Relaxed structures: amorphous Ti55Al26Cu12Mg7

A learned potential made each cell by melting and quenching, and DFT then relaxed it at 0 K.

A cell of the glass, with its volume free (26 Al, 12 Cu, 7 Mg and 55 Ti atoms), relaxed in r2SCAN:
100
Lattice="11.8104 0 0 0 11.8104 0 0 0 11.8104" pbc="T T T"
Al 8.122 6.555 0.041
Al 10.985 9.387 0.094
Ti 8.503 1.512 0.345
Ti 1.221 1.021 0.375
Ti 10.011 4.739 0.406
Mg 5.301 5.956 0.379
Al 2.824 7.574 0.589
Ti 0.8 3.902 0.743
Al 8.462 10.635 0.79
Ti 4.548 9.62 0.97
Al 6.035 2.006 1.095
Ti 0.143 6.76 1.062
Ti 3.765 0.369 1.238
Ti 6.748 8.565 1.166
Ti 1.735 10.006 1.19
Ti 10.708 11.711 1.631
Al 2.846 5.251 1.824
Ti 9.339 8.126 1.831
Al 8.049 3.633 2.021
Ti 6.284 11.306 2.209
Ti 10.817 2.483 2.252
Al 2.459 2.611 2.535
Ti 7.278 6.203 2.599
Ti 5.255 4.069 2.873
Al 9.893 5.546 2.935
Ti 4.655 7.17 2.855
Ti 1.181 0.033 3.154
Al 11.445 9.614 3.164
Ti 2.056 7.754 3.261
Cu 4.799 1.388 3.404
Al 8.708 10.306 3.441
Ti 8.176 1.315 3.463
Ti 0.624 4.73 3.501
Ti 3.999 10.124 3.562
Cu 11.366 7.308 3.698
Ti 6.395 8.679 4.072
Al 3.195 5.378 4.436
Ti 10.479 0.424 4.487
Ti 8.742 7.601 4.578
Cu 0.879 2.104 4.654
Cu 10.397 3.215 4.658
Ti 8.148 4.356 4.667
Cu 3.303 2.86 4.853
Ti 5.959 5.923 4.966
Al 6.053 2.818 5.13
Mg 6.283 11.546 5.116
Al 3.058 0.416 5.18
Ti 1.873 9.691 5.219
Cu 10.537 5.734 5.366
Ti 3.935 7.783 5.516
Ti 1.199 6.781 5.744
Mg 10.92 8.849 5.907
Al 8.598 10.333 6.126
Cu 4.395 10.294 6.247
Ti 1.015 4.294 6.282
Ti 0.468 11.459 6.277
Ti 8.234 1.69 6.365
Al 11.217 2.068 6.636
Ti 4.106 4.264 6.743
Al 8.038 6.298 6.808
Mg 9.605 4.078 7.05
Ti 6.476 8.834 7.113
Mg 4.983 1.393 7.203
Ti 2.075 2.166 7.214
Al 5.349 6.416 7.591
Al 9.967 0.138 7.675
Ti 6.822 3.955 7.846
Ti 11.051 6.613 7.823
Ti 1.141 8.876 7.808
Cu 8.861 8.334 7.899
Al 2.605 11.231 7.861
Ti 3.804 8.581 8.137
Mg 2.326 5.884 8.409
Cu 11.568 3.576 8.563
Al 5.067 10.951 8.736
Ti 7.752 11.175 8.787
Cu 3.861 3.012 8.917
Ti 10.707 9.67 8.865
Mg 0.344 0.977 9.004
Ti 8.759 2.132 9.272
Ti 7.259 6.715 9.397
Al 9.351 4.85 9.559
Al 5.03 4.879 9.732
Ti 5.969 1.994 9.93
Al 1.705 3.105 10.058
Al 5.817 8.896 10.146
Ti 3.263 0.806 10.212
Cu 4.008 7.181 10.208
Ti 1.187 7.96 10.333
Ti 0.091 5.33 10.365
Ti 10.342 7.346 10.366
Al 0.827 10.688 10.413
Ti 8.468 9.032 10.5
Ti 3.264 9.831 10.516
Ti 9.961 11.667 10.551
Ti 10.846 2.474 11.137
Cu 2.588 5.395 11.113
Ti 7.273 3.94 11.196
Ti 6.15 11.422 11.302
Ti 3.811 3.119 11.806

A cell of the glass, with its volume free (26 Al, 12 Cu, 7 Mg and 55 Ti atoms), relaxed in r2SCAN:
100
Lattice="11.8046 0 0 0 11.8046 0 0 0 11.8046" pbc="T T T"
Ti 8.085 7.16 0.065
Ti 6.353 11.752 0.067
Ti 0.733 9.808 0.181
Al 10.883 4.031 0.285
Ti 5.565 8.436 0.274
Al 1.813 0.362 0.447
Al 6.057 5.412 0.439
Ti 1.438 5.577 0.468
Ti 6.498 2.745 0.609
Ti 10.498 6.596 0.834
Al 2.84 8.306 0.903
Al 3.866 3.611 1.046
Al 3.943 10.788 1.331
Ti 1.203 2.82 1.503
Ti 8.49 4.654 1.707
Al 10.234 9.444 1.658
Ti 8.587 11.73 1.658
Cu 0.577 7.843 1.785
Ti 4.032 6.171 2.003
Ti 11.456 0.212 2.067
Al 7.618 9.16 2.077
Cu 10.203 2.57 2.176
Ti 4.931 1.376 2.343
Ti 6.492 6.819 2.626
Cu 6.086 10.843 2.63
Ti 11.729 5.048 2.8
Ti 7.557 2.079 2.95
Al 1.744 9.97 2.863
Ti 2.291 0.877 3.06
Ti 5.96 4.131 3.122
Ti 4.497 8.706 3.132
Mg 9.327 7.124 3.363
Mg 2.882 3.936 3.669
Mg 2.018 7.073 3.703
Ti 0.374 2.349 3.956
Al 9.711 1.132 4.189
Ti 11.5 8.756 4.175
Ti 9.273 10.264 4.254
Ti 4.048 11.159 4.389
Ti 9.795 4.07 4.518
Al 6.818 8.723 4.684
Ti 0.28 11.515 4.747
Ti 7.068 11.79 4.747
Ti 4.75 6.516 4.839
Ti 5.06 1.965 5.03
Al 7.475 5.689 4.99
Al 11.169 6.282 5.404
Cu 0.841 4.233 5.513
Ti 2.002 9.499 5.543
Al 7.705 2.83 5.616
Ti 2.414 1.281 5.761
Cu 5.559 4.346 5.782
Cu 3.236 3.805 6.137
Al 4.594 9.069 6.145
Ti 9.058 8.149 6.251
Mg 1.985 6.478 6.449
Al 11.068 2.278 6.452
Al 11.244 9.82 6.609
Cu 5.016 11.768 6.606
Ti 9.38 0.103 6.768
Al 9.095 5.466 7.115
Ti 6.506 7.233 7.15
Ti 7.097 10.197 7.063
Cu 0.585 0.213 7.269
Al 6.928 1.202 7.399
Cu 11.344 4.725 7.52
Ti 3.002 10.902 7.728
Mg 4.21 5.448 7.826
Mg 1.534 3.085 7.896
Mg 4.255 2.157 8.036
Ti 6.747 4.27 7.95
Ti 11.217 7.472 7.986
Cu 1.863 8.556 7.997
Ti 9.047 2.896 8.331
Al 9.433 9.719 8.578
Ti 4.179 8.172 8.696
Al 10.842 0.984 9.025
Ti 8.606 7.146 9.097
Ti 0.432 10.26 9.212
Ti 1.573 5.664 9.26
Ti 5.351 11.438 9.307
Ti 8.197 0.08 9.517
Ti 6.658 9.049 9.495
Ti 1.867 0.742 9.644
Cu 11.428 3.34 9.64
Al 6.6 2.221 9.847
Al 6.116 6.399 9.795
Ti 10.714 5.75 9.977
Ti 4.608 4.049 10.294
Ti 1.268 7.777 10.389
Ti 3.171 10.149 10.469
Ti 8.119 4.538 10.555
Al 10.514 8.456 10.633
Al 1.951 3.288 10.724
Al 3.676 6.56 10.937
Ti 4.126 1.309 11.294
Ti 8.23 9.795 11.327
Ti 10.485 11.294 11.317
Cu 11.743 1.709 11.371
Ti 9.098 1.988 11.471

A cell of the glass, with its volume free (26 Al, 12 Cu, 7 Mg and 55 Ti atoms), relaxed in r2SCAN:
100
Lattice="11.8058 0 0 0 11.8058 0 0 0 11.8058" pbc="T T T"
Ti 2.266 0.083 0.226
Ti 2.871 3.1 0.264
Ti 6.112 4.968 0.288
Ti 8.592 2.903 0.533
Al 6.019 2.361 0.57
Ti 2.109 8.978 0.815
Ti 8.919 9.929 0.882
Al 4.401 10.261 1.012
Ti 11.252 8.516 1.107
Ti 9.872 0.777 1.278
Ti 0.576 1.906 1.268
Al 3.507 5.849 1.342
Cu 11.045 6.016 1.399
Ti 8.611 5.533 1.565
Ti 7.115 0.049 1.678
Cu 0.239 10.893 1.71
Al 6.513 8.854 1.809
Al 4.311 0.999 1.859
Al 1.14 4.42 2.066
Al 10.376 3.461 2.449
Al 4.652 3.77 2.403
Cu 1.489 6.858 2.402
Ti 5.996 6.25 2.515
Ti 9.042 7.911 2.838
Ti 7.445 3.54 2.893
Ti 3.811 8.105 2.913
Ti 2.394 11.218 2.921
Ti 2.481 2.302 3.307
Ti 10.217 10.515 3.334
Mg 0.884 8.95 3.63
Al 0.035 0.863 3.68
Mg 5.176 10.682 3.692
Ti 11.221 6.054 3.845
Ti 8.772 1.107 3.855
Ti 5.674 1.86 4.09
Ti 2.756 5.248 4.13
Al 7.742 10.039 4.153
Ti 6.254 7.717 4.418
Ti 0.322 3.543 4.631
Cu 9.582 4.041 4.591
Al 8.256 5.967 4.696
Mg 5.536 4.693 5.184
Ti 10.493 8.321 5.188
Al 3.013 9.794 5.233
Ti 3.627 0.663 5.294
Ti 7.716 2.673 5.619
Cu 10.519 1.207 5.744
Cu 3.229 3.27 5.707
Al 3.845 7.349 5.699
Cu 1.308 1.488 5.795
Ti 1.201 6.985 5.791
Ti 0.437 10.851 5.982
Al 9.405 10.882 6.044
Ti 6.624 0.136 6.065
Ti 5.659 9.428 6.274
Ti 8.196 8.291 6.43
Ti 10.505 5.924 6.593
Cu 10.13 3.387 6.791
Ti 1.217 4.397 6.974
Al 6.099 6.767 7.04
Ti 5.434 2.381 7.051
Ti 7.808 4.615 7.458
Ti 3.882 11.233 7.513
Ti 1.989 8.952 7.642
Ti 8.573 1.457 7.762
Al 11.712 1.912 7.795
Al 2.64 2.093 7.788
Ti 10.815 8.812 7.78
Ti 3.432 5.767 7.871
Al 7.826 10.499 8.207
Ti 10.498 11.413 8.489
Al 0.696 6.636 8.568
Al 8.923 6.784 8.67
Mg 4.637 8.439 8.661
Ti 1.41 11.464 8.652
Al 6.073 0.448 8.934
Cu 7.05 8.273 8.893
Ti 10.748 4.444 8.993
Mg 4.466 3.486 9.61
Al 6.012 6.005 9.575
Al 1.759 4.426 9.699
Mg 7.15 2.88 9.771
Al 3.539 0.924 9.86
Cu 2.689 7.564 9.902
Ti 10.049 1.977 10.119
Ti 9.337 9.228 10.053
Ti 0.508 8.904 10.17
Al 3.234 10.027 10.242
Ti 0.997 1.934 10.292
Al 8.607 4.972 10.626
Cu 3.727 5.55 10.708
Ti 10.553 6.86 10.729
Ti 8.171 0.278 10.846
Ti 6.601 9.899 10.973
Mg 11.348 11.294 11.15
Cu 5.275 0.302 11.391
Ti 7.705 7.462 11.517
Ti 11.25 3.995 11.616
Ti 1.25 6.418 11.631
Ti 4.776 7.711 11.643

A cell of the glass, with its volume free (26 Al, 12 Cu, 7 Mg and 55 Ti atoms), relaxed in r2SCAN:
100
Lattice="11.8081 0 0 0 11.8081 0 0 0 11.8081" pbc="T T T"
Ti 5.727 5.418 0.05
Al 10.37 0.127 0.074
Ti 10.287 2.991 0.114
Ti 4.174 7.733 0.071
Al 4.384 3.128 0.304
Ti 0.327 5.154 0.565
Ti 3.043 0.8 0.746
Al 6.893 10.342 0.727
Ti 1.519 3.011 0.823
Al 3.137 5.411 1.101
Ti 1.625 8.006 1.246
Ti 5.537 0.942 1.477
Ti 8.194 1.059 1.524
Cu 8.7 7.97 1.514
Ti 0.89 10.999 1.5
Cu 11.003 8.677 1.598
Ti 4.293 10.014 1.703
Cu 7.471 5.89 1.917
Cu 6.312 3.503 1.963
Ti 9.277 10.404 2.102
Ti 8.844 3.67 2.187
Ti 10.264 6.132 2.189
Ti 10.592 1.096 2.639
Cu 11.455 3.489 2.778
Ti 6.412 8.151 2.845
Ti 3.765 3.084 2.895
Al 5.287 5.525 2.907
Al 3.722 7.579 2.887
Al 1.459 1.403 3.117
Mg 1.548 5.233 3.207
Al 6.531 10.949 3.222
Ti 3.927 0.298 3.611
Al 2.14 9.702 3.591
Al 6.408 1.824 3.8
Ti 0.308 7.653 3.752
Al 11.296 10.507 3.971
Mg 9.522 8.237 4.226
Ti 8.795 0.03 4.498
Mg 7.947 5.824 4.52
Ti 4.64 9.588 4.552
Ti 10.741 5.138 4.729
Mg 8.917 2.865 4.834
Cu 5.941 4.096 4.803
Cu 2.644 7.536 5.03
Ti 1.3 3.118 5.158
Al 3.565 5.042 5.166
Ti 5.404 7.01 5.252
Ti 11.078 1.32 5.455
Mg 7.373 9.31 5.54
Ti 1.548 11.651 5.519
Mg 3.9 2.414 5.626
Cu 6.389 11.697 5.627
Al 1.089 5.789 6.041
Ti 0.412 8.428 6.422
Al 4.129 11.701 6.44
Ti 6.615 2.29 6.477
Al 2.83 9.423 6.645
Al 10.36 10.46 6.623
Ti 8.361 4.436 7.141
Ti 10.059 6.635 7.07
Ti 11.232 3.684 7.239
Ti 8.719 0.81 7.293
Ti 3.428 6.736 7.361
Al 7.157 6.997 7.396
Ti 5.446 4.796 7.461
Ti 1.783 1.697 7.61
Mg 5.297 9.174 7.572
Cu 11.363 0.795 7.813
Ti 2.596 4.103 7.822
Al 4.583 2.079 8.225
Ti 0.969 10.548 8.24
Al 6.239 11.78 8.267
Ti 8.138 9.701 8.444
Al 0.678 6.136 8.66
Ti 10.933 8.492 8.824
Ti 7.356 2.65 8.933
Ti 3.319 11.445 8.98
Ti 2.713 8.536 9.199
Al 10.246 11.099 9.327
Ti 9.892 4.786 9.43
Ti 10.096 2.045 9.455
Al 5.274 6.995 9.497
Al 8.624 7.229 9.511
Cu 7.127 5.255 9.625
Ti 0.515 3.628 9.935
Cu 5.097 3.77 9.897
Al 2.868 2.411 10.11
Ti 3.055 5.4 10.192
Ti 5.409 9.939 10.371
Ti 7.911 0.174 10.474
Ti 0.904 0.608 10.562
Ti 5.236 0.887 10.661
Cu 1.365 7.294 10.778
Ti 9.101 9.428 11.097
Al 0.077 9.628 11.088
Ti 10.741 7.009 11.201
Ti 2.679 10.173 11.293
Ti 7.395 2.912 11.455
Ti 6.924 7.773 11.61
Al 8.669 5.377 11.752

A cell of the glass, with its volume free (26 Al, 12 Cu, 7 Mg and 55 Ti atoms), relaxed in r2SCAN:
100
Lattice="11.7946 0 0 0 11.7946 0 0 0 11.7946" pbc="T T T"
Al 3.472 8.351 0.094
Ti 4.643 3.668 0.196
Ti 10.084 6.85 0.476
Al 3.004 5.898 0.619
Ti 6.066 9.852 0.706
Mg 0.085 9.384 0.936
Al 0.411 4.836 1.024
Ti 1.429 0.246 1.066
Ti 7.943 0.436 1.095
Ti 7.104 3.273 1.061
Ti 4.963 0.653 1.195
Al 8.785 9.427 1.204
Ti 10.578 2.273 1.389
Ti 2.514 3.102 1.484
Ti 7.5 6.622 1.801
Ti 9.496 4.598 2.021
Al 3.367 10.331 1.953
Al 10.444 11.462 2.002
Ti 1.999 8.053 2.425
Cu 11.534 6.836 2.484
Ti 4.783 5.12 2.602
Ti 4.782 7.925 2.555
Cu 2.063 5.606 2.83
Ti 5.173 2.564 2.872
Cu 8.314 2.165 3.143
Al 0.934 1.854 3.267
Al 10.394 9.028 3.368
Ti 5.524 10.775 3.444
Ti 0.803 10.805 3.538
Al 7.432 4.32 3.724
Ti 0.022 4.52 3.652
Al 7.379 8.792 3.668
Ti 8.234 11.389 3.742
Ti 3.21 0.664 3.809
Ti 9.229 6.535 3.963
Al 2.82 3.641 4.166
Mg 10.446 1.374 4.356
Al 6.266 6.507 4.528
Ti 2.85 9.551 4.608
Ti 3.361 6.551 4.788
Mg 0.592 7.704 4.841
Al 5.94 1.141 4.957
Ti 9.943 4.127 5.161
Ti 5.217 4.038 5.251
Al 5.195 8.7 5.313
Cu 9.111 9.03 5.471
Ti 0.796 2.945 5.867
Cu 11.467 9.898 5.919
Ti 1.222 0.466 5.984
Ti 8.085 2.398 5.962
Cu 4.313 11.231 6.05
Cu 0.861 5.436 6.055
Ti 6.931 10.643 6.071
Ti 3.671 2.024 6.329
Al 9.525 11.425 6.333
Ti 7.878 5.244 6.356
Mg 10.247 6.819 6.601
Cu 10.498 1.83 6.89
Cu 2.228 7.412 6.969
Ti 5.093 6.544 7.119
Ti 7.189 8.047 7.12
Al 3.078 4.67 7.223
Ti 1.892 10.116 7.314
Ti 5.994 3.858 7.565
Cu 10.84 4.26 7.594
Mg 6.153 1.198 7.787
Ti 4.181 9.139 7.778
Al 0.1 8.254 8.292
Ti 9.051 9.441 8.26
Mg 1.708 2.256 8.447
Ti 11.385 11.126 8.4
Mg 3.651 0.178 8.527
Ti 8.666 3.618 8.531
Al 0.683 5.649 8.552
Ti 8.668 0.527 8.809
Ti 6.421 10.414 8.779
Al 7.113 5.967 8.967
Cu 4.242 2.721 9.137
Ti 10.87 2.072 9.237
Ti 9.804 6.46 9.354
Al 4.575 5.195 9.497
Ti 2.853 7.166 9.482
Ti 5.4 8.228 9.838
Cu 1.35 0.197 10.094
Al 6.512 3.425 10.138
Ti 1.534 9.527 10.188
Ti 2.154 4.338 10.46
Al 10.494 8.965 10.473
Ti 10.853 4.446 10.623
Ti 6.103 0.76 10.706
Al 8.166 10.579 10.735
Ti 7.915 7.889 10.767
Ti 3.926 10.731 10.9
Al 8.852 2.279 11.008
Ti 0.714 6.87 10.991
Ti 10.681 0.031 11.093
Al 3.221 1.572 11.071
Al 0.687 2.278 11.349
Ti 8.256 5.197 11.328
Ti 5.61 6.346 11.727

A cell of the glass, with its volume free (26 Al, 12 Cu, 7 Mg and 55 Ti atoms), relaxed in r2SCAN:
100
Lattice="11.7978 0 0 0 11.7978 0 0 0 11.7978" pbc="T T T"
Al 6.767 1.068 0
Ti 11.55 0.028 0.537
Ti 9.421 1.563 0.527
Ti 9.467 4.231 0.748
Ti 7.433 5.976 0.786
Al 3.234 7.31 0.833
Cu 11.021 9.21 0.775
Cu 10.533 6.617 0.883
Ti 4.969 4.86 1.249
Ti 2.186 0.618 1.307
Al 0.071 2.739 1.334
Mg 1.192 5.365 1.306
Ti 6.479 10.273 1.256
Ti 8.63 8.402 1.435
Cu 0.999 7.807 1.784
Ti 7.121 3.184 1.9
Ti 4.776 1.007 2.01
Ti 2.873 3.171 2.103
Ti 5.666 7.692 2.101
Ti 3.671 10.077 2.058
Al 7.645 0.649 2.524
Al 0.827 10.13 2.51
Ti 9.853 10.799 2.55
Cu 11.094 4.802 2.748
Ti 9.715 2.52 2.984
Al 3.363 5.811 3.092
Ti 0.106 0.763 3.208
Ti 8.728 5.136 3.223
Ti 10.676 7.849 3.297
Al 4.966 3 3.818
Al 7.943 7.506 3.928
Ti 2.464 8.254 3.863
Ti 7.42 10.089 3.855
Al 0.863 3.284 4.004
Ti 5.987 5.471 3.963
Ti 2.922 1.399 4.275
Ti 0.892 6.002 4.34
Al 4.923 9.331 4.266
Ti 5.631 0.362 4.544
Ti 2.462 10.666 4.779
Mg 9.088 0.373 5.004
Mg 7.479 2.91 4.964
Ti 11.339 10.318 4.953
Cu 4.04 6.728 5.241
Ti 10.265 4.031 5.259
Ti 3.088 4.304 5.415
Ti 8.926 9.247 5.842
Al 11.742 1.322 5.867
Ti 10.593 6.946 5.941
Al 8.112 5.609 5.988
Ti 6.292 7.63 6.036
Al 1.156 8.638 6.264
Cu 5.717 4.928 6.46
Cu 1.936 6.388 6.549
Ti 6.25 10.182 6.516
Ti 4.97 2.534 6.642
Ti 0.443 4.198 6.619
Al 3.771 8.863 6.631
Al 4.015 0.025 6.827
Al 2.256 2.102 6.867
Ti 7.214 0.684 7.226
Al 9.667 2.223 7.338
Cu 10.183 11.605 7.329
Ti 1.311 11.26 7.499
Al 10.884 9.217 7.64
Ti 7.447 3.469 7.853
Mg 4.106 6.285 7.875
Ti 8.71 7.53 7.933
Ti 9.961 5.011 7.981
Ti 0.393 6.771 8.421
Ti 2.092 4.125 8.624
Al 8.386 10.129 8.616
Ti 0.238 1.913 8.734
Ti 5.857 8.5 8.673
Ti 7.052 5.978 8.86
Ti 3.509 10.249 9.034
Al 4.902 4.027 9.056
Ti 3.323 1.4 9.155
Cu 1.022 9.169 9.231
Al 6.009 1.78 9.332
Ti 8.526 0.879 9.572
Mg 10.985 11.035 9.74
Ti 6.168 10.962 9.803
Al 9.56 3.231 9.942
Al 2.945 7.685 9.857
Cu 1.578 0.014 10.278
Cu 9.17 5.812 10.398
Mg 10.364 8.143 10.368
Mg 11.733 4.763 10.521
Ti 5.302 6.328 10.839
Ti 7.415 8.266 10.809
Ti 7.074 3.856 10.903
Ti 2.995 5.052 10.867
Al 1.718 2.524 11.086
Cu 0.938 7.156 11.155
Al 4.751 9.075 11.316
Al 4.057 11.607 11.424
Ti 4.457 2.641 11.531
Ti 8.751 10.751 11.647
Ti 1.76 9.672 11.671
